Relaxed structures: Fm-3m Au(111) on R-3m KLaO2(0001)

7 cells of Au(111) on 4 of KLaO2(0001), with [12-3] along [1-210]; the film is strained by −3.7% and −3.7% in the plane and +5.0% along its normal. The learned potential PET-MAD placed the film on the substrate, for up to three pairs of terminations. DFT then relaxed up to 6 Å on each side of the interface, with the rest of the substrate held and the rest of the film rigid, and the same atoms of each slab alone.

The interface (Au35K12La12O24), relaxed in r2SCAN+rVV10:
83
Lattice="-7.4066 0 0 3.7033 -6.4143 0 0 0 44.8" pbc="T T F"
K -2.017 -3.305 6.717
K -3.869 -0.098 6.717
O -0.113 -4.34 8.28
O -1.964 -1.133 8.28
O -3.646 -4.242 8.475
O -5.497 -1.035 8.475
La 1.856 -5.339 9.418
La 0.004 -2.132 9.418
La -1.868 -5.351 9.659
La -3.72 -2.144 9.659
O 1.79 -3.244 10.715
O -0.061 -0.036 10.715
O 0.042 -6.388 10.794
O -1.809 -3.181 10.794
K -3.703 -4.276 12.62
K 0 -4.276 12.62
K -5.555 -1.069 12.62
K -1.852 -1.069 12.62
O -1.852 -5.345 14.504
O 1.852 -5.345 14.504
O -3.703 -2.138 14.504
O 0 -2.138 14.504
La -1.852 -3.207 15.703
La 1.852 -3.207 15.703
La -3.703 0 15.703
La 0 0 15.703
O -3.703 -4.276 16.901
O 0 -4.276 16.901
O -5.555 -1.069 16.901
O -1.852 -1.069 16.901
K -1.852 -5.345 18.786
K 1.852 -5.345 18.786
K -3.703 -2.138 18.786
K 0 -2.138 18.786
O -1.9 -3.237 20.591
O -3.752 -0.029 20.593
O -3.63 -6.375 20.698
O -5.484 -3.167 20.7
La 0.012 -4.271 21.741
La -1.839 -1.064 21.735
La -3.703 -4.279 22.016
La -5.556 -1.072 22.023
O 1.781 -5.39 22.887
O -0.076 -2.182 22.891
O -1.715 -5.27 23.083
O -3.567 -2.062 23.082
K 0.21 -6.31 24.779
K -1.676 -3.101 24.781
Au 1.8 -4.982 27.899
Au -2.967 -4.067 27.929
Au -0.309 -3.149 27.941
Au -5.076 -2.23 27.883
Au -2.432 -1.317 27.908
Au 0.209 -0.402 27.876
Au -0.854 -5.894 27.953
Au -2.431 -5.628 30.472
Au 0.221 -4.711 30.479
Au -4.545 -3.793 30.462
Au -1.897 -2.878 30.477
Au 0.75 -1.958 30.461
Au -4.013 -1.048 30.47
Au -1.367 -0.129 30.46
Au 0.737 -6.3 32.942
Au -4.025 -5.384 32.942
Au -1.379 -4.468 32.942
Au 1.266 -3.551 32.942
Au -3.496 -2.635 32.942
Au -0.851 -1.718 32.942
Au -5.612 -0.802 32.942
Au -0.85 -5.998 35.446
Au 1.795 -5.082 35.446
Au -2.966 -4.165 35.446
Au -0.321 -3.249 35.446
Au -5.082 -2.333 35.446
Au -2.437 -1.416 35.446
Au 0.208 -0.5 35.446
Au -2.437 -5.689 38.013
Au 0.209 -4.772 38.013
Au -4.553 -3.856 38.013
Au -1.908 -2.939 38.013
Au 0.738 -2.023 38.013
Au -4.024 -1.107 38.013
Au -1.379 -0.191 38.013

The strained slab of Fm-3m Au(111) alone (Au35), relaxed in r2SCAN+rVV10:
35
Lattice="-7.4066 0 0 3.7033 -6.4143 0 0 0 24" pbc="T T F"
Au -0.829 -5.927 6.972
Au 1.816 -5.011 6.972
Au -2.945 -4.095 6.971
Au -0.3 -3.178 6.973
Au -5.061 -2.262 6.973
Au -2.416 -1.346 6.972
Au 0.229 -0.429 6.973
Au -2.409 -5.597 9.526
Au 0.237 -4.68 9.527
Au -4.525 -3.764 9.525
Au -1.88 -2.848 9.526
Au 0.766 -1.931 9.526
Au -3.996 -1.015 9.525
Au -1.35 -0.099 9.525
Au 0.768 -6.2 12.006
Au -3.993 -5.284 12.006
Au -1.348 -4.367 12.006
Au 1.297 -3.451 12.006
Au -3.464 -2.535 12.006
Au -0.819 -1.618 12.006
Au -5.58 -0.702 12.006
Au -0.819 -5.898 14.51
Au 1.827 -4.981 14.51
Au -2.935 -4.065 14.51
Au -0.29 -3.149 14.51
Au -5.051 -2.232 14.51
Au -2.406 -1.316 14.51
Au -7.167 -0.4 14.51
Au -2.405 -5.588 17.077
Au 0.24 -4.672 17.077
Au -4.521 -3.756 17.077
Au -1.876 -2.839 17.077
Au 0.769 -1.923 17.077
Au -3.992 -1.007 17.077
Au -1.347 -0.09 17.077
